Relaxed point defects in Hf5Zr2N2 (C2/m)

Each is one defect in a periodic cell, named by the atoms that it adds and removes. Nearby atoms may have rearranged, and its site needn't be the most stable one. Unless it was free, the lattice is the bulk crystal's, which may come from another functional.

One interstitial He atom (HeHf30N12Zr12), relaxed in r2SCAN with the lattice free:
55
Lattice="-10.2957 0.0001 0.0174 -4.1206 -6.6511 -7.2066 8.2414 -0.0001 14.4132" pbc="T T T"
N -12.381 -6.636 -6.166
Zr -10.35 -6.601 -5.072
Hf -3.065 -6.641 -4.192
Hf -8.071 -4.507 -4.246
Hf -6.202 -6.642 -3.016
Hf -11.492 -4.507 -2.945
Zr -9.214 -6.601 -2.12
Zr -4.079 -4.464 -2.12
Zr -9.126 -2.157 -1.978
N -7.183 -6.636 -1.026
N -2.045 -4.446 -0.963
N -7.112 -2.209 -0.987
Hf -2.131 -2.227 -0.968
Hf -7.221 -4.43 -0.929
Hf -10.288 -4.368 0.015
Hf -5.142 -2.213 0.024
Hf -10.267 -0.063 -0.004
Hf -8.244 -6.64 0.941
Hf -3.039 -0.009 0.935
N -8.273 -4.429 1.034
Hf -3.077 -4.441 0.987
Hf -8.159 -2.202 1.005
N -3.135 -2.218 1.017
Zr -1.114 -6.637 2.147
Zr -6.251 -4.466 2.144
Zr -1.107 -2.215 2.121
Hf 1.035 -4.428 3.005
Hf -4.138 -2.202 3.014
Hf -2.062 -4.428 4.199
Hf -7.185 -2.202 4.208
Zr 0.087 -6.636 5.057
Zr -5.072 -4.466 5.078
Zr 0.079 -2.216 5.084
N -3.05 -4.429 6.187
Hf 2.05 -4.441 6.218
Hf -3.164 -2.202 6.217
N 2.108 -2.218 6.187
Hf -3.078 -6.641 6.28
Hf 2.011 -0.009 6.269
Hf -1.035 -4.369 7.207
Hf -6.181 -2.213 7.198
Hf -1.055 -0.063 7.226
Hf -4.102 -4.43 8.151
N 1.018 -4.446 8.168
N -4.211 -2.209 8.209
Hf 1.104 -2.227 8.173
N 0.979 -0.006 8.233
Zr -2.197 -2.157 9.2
Zr 3.052 -4.464 9.325
Hf 5.13 -2.248 10.215
Hf 0.016 -0.03 10.238
He -1.54 -3.267 10.816
Hf 2.084 -2.248 11.402
Hf -3.098 -0.03 11.397
N 6.235 -0.006 13.385
